Relaxed structures: Pnma Fe3C(010) on P42/mnm GeO2(101)

1 cell of Fe3C(010) on 1 of GeO2(101), with [001] along [010]; the film is strained by +1.7% and −3.1% in the plane and +0.8% along its normal. The learned potential PET-MAD placed the film on the substrate, for up to three pairs of terminations. DFT then relaxed up to 6 Å on each side of the interface, with the rest of the substrate held and the rest of the film rigid, and the same atoms of each slab alone.

The strained slab of Pnma Fe3C(010) alone (8 C and 24 Fe atoms), relaxed in r2SCAN+rVV10:
32
Lattice="4.3996 0 0 0 5.2558 0 0 0 25.6" pbc="T T F"
Fe 2.929 1.964 6.84
Fe 3.651 4.572 6.843
Fe 1.422 0.166 7.67
Fe 0.775 2.795 7.663
Fe 3.69 0.857 8.823
Fe 2.916 3.484 8.832
C 1.913 1.72 8.961
C 0.292 4.347 8.964
Fe 1.487 0.165 10.145
Fe 0.718 2.791 10.142
Fe 2.939 1.97 10.931
Fe 3.666 4.599 10.932
C 2.476 0.411 12.18
Fe 0.719 1.27 12.18
C 4.127 3.039 12.18
Fe 1.484 3.898 12.18
Fe 2.917 1.989 13.42
Fe 3.686 4.617 13.42
Fe 1.487 0.148 14.225
Fe 0.717 2.776 14.225
Fe 3.684 0.867 15.465
C 1.927 1.727 15.465
Fe 2.919 3.495 15.465
C 0.277 4.354 15.465
Fe 1.487 0.148 16.704
Fe 0.717 2.776 16.704
Fe 2.917 1.989 17.509
Fe 3.686 4.617 17.509
C 2.476 0.411 18.749
Fe 0.719 1.27 18.749
C 4.127 3.039 18.749
Fe 1.484 3.898 18.749

The interface (8 C, 24 Fe, 16 Ge and 32 O atoms), relaxed in r2SCAN+rVV10:
80
Lattice="4.3996 0 0 0 5.2558 0 0 0 46.08" pbc="T T F"
O 0.731 1.678 6.697
O 1.466 4.305 6.699
Ge 0.379 0.202 7.57
Ge 1.815 2.829 7.57
O 2.976 1.628 8.253
O 3.619 4.257 8.258
O 0.921 0.387 9.295
O 1.278 3.014 9.294
Ge 2.243 1.548 9.982
Ge 4.356 4.176 9.984
O 3.079 0.058 10.732
O 3.519 2.686 10.733
O 1.348 1.473 11.653
O 0.853 4.1 11.652
Ge 0 2.609 12.393
Ge 2.2 5.237 12.393
O 3.544 1.106 13.128
O 3.055 3.734 13.128
O 0.856 2.539 14.065
O 1.344 5.167 14.065
Ge 0 1.036 14.8
Ge 2.2 3.664 14.8
O 3.055 2.161 15.535
O 3.544 4.789 15.535
O 0.856 0.966 16.471
O 1.344 3.594 16.471
Ge 2.2 2.091 17.207
Ge 0 4.719 17.207
O 3.055 0.588 17.942
O 3.544 3.216 17.942
O 1.344 2.021 18.878
O 0.856 4.649 18.878
Ge 2.2 0.518 19.614
Ge 0 3.146 19.614
O 3.537 1.65 20.347
O 3.062 4.278 20.345
O 1.331 0.438 21.28
O 0.864 3.062 21.282
Ge 4.386 1.568 22.013
Ge 2.209 4.197 22.01
O 3.508 0.097 22.764
O 3.087 2.728 22.763
O 0.827 1.481 23.695
O 1.374 4.108 23.693
Ge 2.165 2.546 24.438
Ge 0.036 5.173 24.437
O 0.11 2.308 26.586
O 2.089 4.936 26.586
Fe 0.46 0.56 27.145
Fe 1.739 3.189 27.146
Fe 2.845 0.006 28.364
Fe 3.754 2.634 28.364
C 2.024 1.773 28.735
C 0.176 4.401 28.735
Fe 0.713 0.723 29.688
Fe 1.487 3.351 29.688
Fe 2.954 1.563 30.515
Fe 3.645 4.191 30.515
Fe 0.687 2.267 31.739
Fe 1.512 4.895 31.739
C 4.094 0.452 31.765
C 2.505 3.08 31.764
Fe 2.915 1.533 32.996
Fe 3.684 4.161 32.996
Fe 0.715 0.747 33.802
Fe 1.485 3.374 33.802
Fe 2.917 0.027 35.041
C 1.925 1.796 35.041
Fe 3.682 2.655 35.041
C 0.275 4.424 35.041
Fe 0.715 0.747 36.281
Fe 1.485 3.374 36.281
Fe 2.915 1.533 37.086
Fe 3.684 4.161 37.086
C 4.125 0.484 38.326
Fe 0.717 2.253 38.326
C 2.474 3.112 38.326
Fe 1.482 4.88 38.326
Fe 2.915 1.533 39.565
Fe 3.684 4.161 39.565

The strained slab of Pnma Fe3C(010) alone (8 C and 24 Fe atoms), relaxed in r2SCAN+rVV10:
32
Lattice="4.3996 0 0 0 5.2558 0 0 0 25.6" pbc="T T F"
Fe 0.638 0.547 6.758
Fe 1.562 3.175 6.758
Fe 3.706 2.449 7.777
Fe 2.894 5.077 7.777
C 1.956 1.584 7.911
C 0.245 4.211 7.912
Fe 0.706 0.558 9.143
Fe 1.494 3.185 9.144
Fe 2.927 1.36 9.897
Fe 3.674 3.988 9.897
C 4.096 0.276 11.161
Fe 0.696 2.061 11.172
C 2.504 2.904 11.161
Fe 1.505 4.689 11.172
Fe 2.915 1.35 12.397
Fe 3.685 3.978 12.397
Fe 0.716 0.563 13.203
Fe 1.485 3.191 13.203
C 1.926 1.613 14.442
Fe 3.683 2.472 14.442
C 0.275 4.241 14.442
Fe 2.918 5.1 14.442
Fe 0.716 0.563 15.681
Fe 1.485 3.191 15.681
Fe 2.915 1.35 16.487
Fe 3.685 3.978 16.487
C 4.126 0.301 17.726
Fe 0.718 2.07 17.726
C 2.475 2.929 17.726
Fe 1.483 4.697 17.726
Fe 2.915 1.35 18.966
Fe 3.685 3.978 18.966
